Relaxed surfaces of AuRh5Be4 (P4/mmm)

Miller indices refer to the conventional cell with roughly a = 2.7 Å, c = 15.0 Å. A slab's termination, or an adsorbate's site, needn't be the most stable one. Unless it was free, the lattice is the bulk crystal's, which may come from another functional.

A (001) slab (1 Au, 4 Be and 5 Rh atoms), relaxed in RPBE with the first 5 atoms held:
10
Lattice="2.8019 0 0 0 2.8019 0 0 0 27.5626" pbc="T T F"
Be 0 0 10.67
Rh 1.401 1.401 12.054
Be 0 0 13.453
Rh 1.401 1.401 14.839
Be 0 0 16.225
Au 0 0 7.17
Rh 1.401 1.401 9.286
Rh 1.401 1.401 17.623
Be 0 0 19.009
Rh 1.401 1.401 20.345

A (001) slab with N added as an adsorbate (4 Au, 16 Be, 1 N and 20 Rh atoms), relaxed in RPBE with the first 28 atoms held:
41
Lattice="5.6038 0 0 0 5.6038 0 0 0 27.5626" pbc="T T F"
Au 0 0 5.92
Au 2.802 0 5.92
Au 0 2.802 5.92
Au 2.802 2.802 5.92
Rh 1.401 1.401 8.036
Rh 4.203 1.401 8.036
Rh 1.401 4.203 8.036
Rh 4.203 4.203 8.036
Be 0 0 9.42
Be 2.802 0 9.42
Be 0 2.802 9.42
Be 2.802 2.802 9.42
Rh 1.401 1.401 10.804
Rh 4.203 1.401 10.804
Rh 1.401 4.203 10.804
Rh 4.203 4.203 10.804
Be 0 0 12.203
Be 2.802 0 12.203
Be 0 2.802 12.203
Be 2.802 2.802 12.203
Rh 1.401 1.401 13.589
Rh 4.203 1.401 13.589
Rh 1.401 4.203 13.589
Rh 4.203 4.203 13.589
Be 0 0 14.975
Be 2.802 0 14.975
Be 0 2.802 14.975
Be 2.802 2.802 14.975
Rh 1.4 1.4 16.368
Rh 4.204 1.4 16.368
Rh 1.4 4.204 16.368
Rh 4.204 4.204 16.368
Be 0 0 17.726
Be 2.802 2.802 17.672
Be 2.802 0 17.77
Be 0 2.802 17.77
Rh 1.42 1.42 19.14
Rh 4.183 1.42 19.14
Rh 1.42 4.183 19.14
Rh 4.183 4.183 19.14
N 0 0 19.603

A (001) slab with O added as an adsorbate (4 Au, 16 Be, 1 O and 20 Rh atoms), relaxed in RPBE with the first 28 atoms held:
41
Lattice="5.6038 0 0 0 5.6038 0 0 0 27.5626" pbc="T T F"
Au 0 0 5.92
Au 2.802 0 5.92
Au 0 2.802 5.92
Au 2.802 2.802 5.92
Rh 1.401 1.401 8.036
Rh 4.203 1.401 8.036
Rh 1.401 4.203 8.036
Rh 4.203 4.203 8.036
Be 0 0 9.42
Be 2.802 0 9.42
Be 0 2.802 9.42
Be 2.802 2.802 9.42
Rh 1.401 1.401 10.804
Rh 4.203 1.401 10.804
Rh 1.401 4.203 10.804
Rh 4.203 4.203 10.804
Be 0 0 12.203
Be 2.802 0 12.203
Be 0 2.802 12.203
Be 2.802 2.802 12.203
Rh 1.401 1.401 13.589
Rh 4.203 1.401 13.589
Rh 1.401 4.203 13.589
Rh 4.203 4.203 13.589
Be 0 0 14.975
Be 2.802 0 14.975
Be 0 2.802 14.975
Be 2.802 2.802 14.975
Rh 1.408 1.408 16.369
Rh 4.196 1.408 16.369
Rh 1.408 4.196 16.369
Rh 4.196 4.196 16.369
Be 0 0 17.647
Be 2.802 0 17.745
Be 0 2.802 17.745
Be 2.802 2.802 17.795
Rh 1.344 1.344 19.126
Rh 4.26 1.344 19.126
Rh 1.344 4.26 19.126
Rh 4.26 4.26 19.126
O 2.802 2.802 19.686
